Relaxed structures: P63mc CdBr2(0001) [4H polytype] on P63/mmc MnTe(0001)

2 cells of CdBr2(0001) on 2 of MnTe(0001), with [11-20] along [2-1-10]; the film is strained by +3.1% and +3.1% in the plane and −2.3% along its normal. The learned potential PET-MAD placed the film on the substrate, for up to three pairs of terminations. DFT then relaxed up to 6 Å on each side of the interface, with the rest of the substrate held and the rest of the film rigid, and the same atoms of each slab alone.

The interface (16 Br, 8 Cd, 14 Mn and 14 Te atoms), relaxed in r2SCAN+rVV10:
52
Lattice="-2.0563 3.5617 0 -6.169 -3.5617 0 0 0 61.44" pbc="T T F"
Te -4.399 -2.536 6.535
Mn -4.526 -0.231 8.082
Mn -5.954 -3.433 8.531
Te -2.032 -1.171 9.737
Te -6.174 -1.188 10.259
Mn -4.019 0.064 11.677
Mn -0.094 -0.051 11.808
Te -4.113 -2.374 13.481
Te -2.056 1.187 13.481
Mn -4.113 0 15.124
Mn 0 0 15.124
Te -6.169 -1.187 16.767
Te -2.056 -1.187 16.767
Mn -4.113 0 18.41
Mn 0 0 18.41
Te -4.113 -2.374 20.053
Te -2.056 1.187 20.053
Mn -4.113 0 21.696
Mn 0 0 21.696
Te -6.169 -1.187 23.338
Te -2.056 -1.187 23.338
Mn -4.039 0.047 24.968
Mn -0.104 -0.05 25.114
Te -4.112 -2.359 26.478
Te -2.091 1.178 26.974
Mn -4.307 -0.094 28.119
Mn -5.788 -3.296 28.578
Te -5.895 -0.983 30.063
Br -6.031 -3.27 33.473
Br -3.955 0.316 33.459
Cd -3.969 -2.067 34.956
Cd -1.913 1.491 34.99
Br -6.018 -0.876 36.469
Br -1.926 -0.883 36.484
Br -6.072 -3.23 39.586
Br -4.016 0.332 39.586
Cd -6.074 -0.854 41.098
Cd -1.961 -0.854 41.098
Br -4.016 -2.043 42.616
Br -1.96 1.519 42.616
Br -6.074 -3.229 45.747
Br -4.018 0.333 45.747
Cd -4.016 -2.042 47.261
Cd -1.959 1.519 47.261
Br -6.073 -0.854 48.777
Br -1.961 -0.854 48.777
Br -6.077 -3.231 51.89
Br -4.02 0.331 51.89
Cd -6.078 -0.856 53.394
Cd -1.966 -0.856 53.394
Br -4.022 -2.044 54.896
Br -1.965 1.518 54.896

The strained slab of P63mc CdBr2(0001) [4H polytype] alone (16 Br and 8 Cd atoms), relaxed in r2SCAN+rVV10:
24
Lattice="-2.0563 3.5617 0 -6.169 -3.5617 0 0 0 34.56" pbc="T T F"
Br -6.095 -3.223 6.575
Br -4.038 0.338 6.575
Cd -4.037 -2.034 8.082
Cd -1.98 1.527 8.082
Br -6.093 -0.849 9.585
Br -1.98 -0.849 9.585
Br -6.091 -3.219 12.675
Br -4.035 0.343 12.675
Cd -6.093 -0.843 14.187
Cd -1.98 -0.843 14.187
Br -4.035 -2.032 15.705
Br -1.979 1.53 15.705
Br -6.093 -3.217 18.836
Br -4.037 0.344 18.836
Cd -4.035 -2.031 20.35
Cd -1.978 1.53 20.35
Br -6.092 -0.843 21.866
Br -1.98 -0.843 21.866
Br -6.096 -3.22 24.979
Br -4.039 0.342 24.979
Cd -6.097 -0.845 26.483
Cd -1.985 -0.845 26.483
Br -4.041 -2.033 27.985
Br -1.984 1.529 27.985
